Relaxed point defects in Sr2AlGa (Amm2)

Each is one defect in a periodic cell, named by the atoms that it adds and removes. Nearby atoms may have rearranged, and its site needn't be the most stable one. Unless it was free, the lattice is the bulk crystal's, which may come from another functional.

One Sr vacancy (Al12Ga12Sr23), relaxed in r2SCAN+rVV10:
47
Lattice="0 0 11.816 -8.9124 -7.3077 5.908 17.8249 0 -23.632" pbc="T T T"
Sr 13.392 -2.409 -17.749
Ga 11.219 -4.747 -16.776
Sr 6.659 -7.305 -14.495
Sr 11.228 -2.396 -14.368
Sr 8.913 -4.792 -11.845
Ga 6.675 -7.305 -10.91
Ga 6.719 -2.46 -10.871
Ga 11.107 -2.46 -10.871
Al 8.913 -7.304 -9.751
Al 4.503 -7.305 -9.476
Al 13.352 -2.414 -9.507
Al 8.913 -2.438 -9.446
Sr 6.775 -4.919 -8.398
Sr 11.051 -4.919 -8.398
Sr 4.449 -7.305 -5.902
Sr 8.913 -2.488 -5.852
Sr 4.433 -2.409 -5.933
Ga 2.194 -4.841 -4.961
Ga 6.606 -4.747 -4.96
Al 8.913 -5.885 -4.792
Al 4.44 -4.888 -3.6
Al 0 -4.865 -3.538
Sr 6.598 -2.396 -2.552
Sr -2.194 -7.305 -2.525
Sr 2.194 -7.305 -2.525
Sr 2.138 -2.384 -2.49
Sr 4.48 -4.893 -0.025
Sr 0 -4.814 0.056
Ga 2.307 -2.557 0.948
Ga -2.242 -7.306 1.006
Ga 2.242 -7.306 1.006
Al 0 -1.421 1.118
Al -4.503 -7.305 2.34
Al 0 -7.305 2.333
Al 4.473 -2.414 2.309
Sr -2.314 -4.906 3.355
Sr 2.314 -4.906 3.355
Sr -4.449 -7.305 5.914
Sr 0 -7.305 5.904
Sr 0 -2.51 5.88
Ga -2.194 -4.841 6.855
Al -4.44 -4.888 8.216
Sr -6.659 -7.305 9.137
Sr -2.138 -2.384 9.326
Sr -4.479 -4.893 11.791
Ga -6.675 -7.305 12.722
Ga -2.307 -2.557 12.764

One Ga vacancy (Al12Ga11Sr24), relaxed in r2SCAN+rVV10:
47
Lattice="0 0 11.816 -8.9124 -7.3077 5.908 17.8249 0 -23.632" pbc="T T T"
Sr 15.589 0 -20.277
Sr 13.339 -2.435 -17.744
Ga 11.141 -4.858 -16.781
Ga 15.582 0 -16.789
Al 8.927 -4.885 -15.405
Al 13.359 0 -15.382
Al 17.698 0 -15.336
Sr 11.141 -2.464 -14.346
Sr 8.832 -4.866 -11.807
Sr 13.379 0 -11.828
Sr 17.814 0 -11.826
Ga 11.141 -2.511 -10.837
Al 8.913 -2.449 -9.517
Al 13.368 -2.449 -9.517
Sr 11.141 -4.965 -8.471
Sr 6.692 0 -8.461
Sr 11.141 0 -8.501
Sr 6.658 -4.849 -8.448
Sr 4.537 -2.442 -5.899
Sr 8.942 -2.435 -5.928
Ga 6.699 0 -4.973
Ga 6.699 -4.869 -4.924
Ga 2.228 -4.797 -4.929
Ga 11.141 0 -4.941
Al 0.001 -4.858 -3.609
Al 4.456 -4.858 -3.609
Al 8.922 0 -3.566
Al 4.584 0 -3.52
Sr 2.228 -2.343 -2.563
Sr 6.711 -2.459 -2.54
Sr 0.03 -4.873 -0.02
Sr 4.426 -4.873 -0.02
Sr 4.467 0 -0.01
Sr 8.902 0 -0.012
Ga 2.228 -2.45 0.943
Ga -2.214 -2.439 0.984
Ga 6.67 -2.439 0.984
Al 0.015 -2.423 2.319
Al 4.441 -2.423 2.319
Sr 2.228 0 3.272
Sr -2.201 -4.849 3.368
Sr 2.228 -4.844 3.378
Sr -0.081 -2.442 5.917
Ga -2.243 -4.869 6.892
Al -4.471 -4.885 8.227
Sr -2.255 -2.459 9.276
Sr -4.376 -4.866 11.825

One Al vacancy (Al11Ga12Sr24), relaxed in r2SCAN+rVV10:
47
Lattice="0 0 11.816 -8.9124 -7.3077 5.908 17.8249 0 -23.632" pbc="T T T"
Sr 15.575 0 -20.275
Sr 13.311 -2.455 -17.742
Ga 11.121 -4.893 -16.761
Ga 15.43 0 -16.828
Al 8.912 -4.878 -15.364
Al 13.309 0 -15.38
Sr 11.1 -2.455 -14.325
Sr 8.912 -5.077 -11.759
Sr 8.912 0 -11.769
Sr 13.359 0 -11.82
Ga 6.677 -2.465 -10.801
Ga 11.148 -2.465 -10.801
Al 8.912 -2.527 -9.522
Al 13.392 -2.444 -9.504
Sr 6.627 -4.923 -8.501
Sr 11.198 -4.923 -8.501
Sr 6.689 0 -8.459
Sr 11.135 0 -8.459
Sr 4.514 -2.455 -5.926
Sr 8.912 -2.482 -5.928
Ga 6.719 0 -4.968
Ga 11.106 0 -4.968
Ga 6.704 -4.893 -4.945
Ga 2.235 -4.843 -4.893
Al 4.479 -4.864 -3.596
Al 0 -4.781 -3.614
Al 4.516 0 -3.564
Al 8.912 0 -3.577
Sr 2.286 -2.385 -2.593
Sr 6.725 -2.455 -2.509
Sr 4.398 -4.853 -0.018
Sr 0 -4.825 -0.02
Sr 4.466 0 -0.004
Sr 0 0 0.059
Ga 2.209 -2.414 0.963
Al 4.433 -2.444 2.312
Al 0 -2.43 2.36
Sr -2.188 -4.853 3.399
Sr 2.188 -4.853 3.399
Sr 2.25 0 3.357
Sr 0 -2.23 5.965
Ga 2.395 0 6.804
Ga -2.235 -4.843 6.923
Al -4.479 -4.864 8.22
Sr -2.286 -2.385 9.223
Sr -4.398 -4.853 11.798
Ga -2.209 -2.414 12.779
